Relaxed crystal structures

NiSe (R3m), relaxed in r2SCAN:
{"group": "R3m", "cell": {"a": 10.001, "c": 3.342}, "sites": [["Ni", "9b", 0.9151, 0.0849, 0.475], ["Se", "9b", 0.113, 0.887, -0.005]]}

AgSe (Cmcm), relaxed in r2SCAN:
{"group": "Cmcm", "cell": {"a": 4.304, "b": 7.688, "c": 18.122}, "sites": [["Ag", "4c", 0, 0.0641, 0.25], ["Ag", "8f", 0, 0.1517, 0.6083], ["Se", "4c", 0, 0.7361, 0.25], ["Se", "8f", 0, 0.4853, 0.5646]]}

CoSe (R3m), relaxed in r2SCAN:
{"group": "R3m", "cell": {"a": 10.001, "c": 3.293}, "sites": [["Co", "9b", 0.9181, 0.0819, 0.475], ["Se", "9b", 0.1138, 0.8862, -0.0041]]}

CoSe (R3m), relaxed in PBEsol:
{"group": "R3m", "cell": {"a": 9.756, "c": 3.212}, "sites": [["Co", "9b", 0.9168, 0.0832, 0.475], ["Se", "9b", 0.1148, 0.8852, 0]]}

CuSe (P-3m1), relaxed in r2SCAN:
{"group": "P-3m1", "cell": {"a": 3.901, "c": 11.927}, "sites": [["Cu", "2d", "1/3", "2/3", 0.1604], ["Cu", "2d", "1/3", "2/3", 0.5674], ["Se", "2c", 0, 0, 0.1016], ["Se", "2d", "1/3", "2/3", 0.3601]]}

CuSe (F-43m), relaxed in r2SCAN:
{"group": "F-43m", "cell": {"a": 5.437}, "sites": [["Cu", "4a", 0, 0, 0], ["Se", "4c", 0.25, 0.25, 0.25]]}

CuSe (P63mc), relaxed in r2SCAN:
{"group": "P6_3mc", "cell": {"a": 3.762, "c": 6.549}, "sites": [["Cu", "2b", "1/3", "2/3", 0], ["Se", "2b", "1/3", "2/3", 0.359]]}

NiSe (F-43m), relaxed in r2SCAN:
{"group": "F-43m", "cell": {"a": 5.283}, "sites": [["Ni", "4a", 0, 0, 0], ["Se", "4c", 0.25, 0.25, 0.25]]}

WSe (P63/m), relaxed in r2SCAN:
{"group": "P6_3/m", "cell": {"a": 8.808, "c": 4.407}, "sites": [["W", "6h", 0.1414, 0.2, 0.25], ["Se", "6h", 0.389, 0.1139, 0.25]]}

CuSe (P63mc), relaxed in r2SCAN:
{"group": "P6_3mc", "cell": {"a": 3.793, "c": 12.91}, "sites": [["Cu", "2a", 0, 0, 0], ["Cu", "2b", "1/3", "2/3", 0.2492], ["Se", "2a", 0, 0, 0.1817], ["Se", "2b", "1/3", "2/3", 0.4318]]}

AgSe (P63mc), relaxed in r2SCAN:
{"group": "P6_3mc", "cell": {"a": 4.078, "c": 14.246}, "sites": [["Ag", "2a", 0, 0, 0], ["Ag", "2b", "1/3", "2/3", 0.2494], ["Se", "2a", 0, 0, 0.1787], ["Se", "2b", "1/3", "2/3", 0.4285]]}
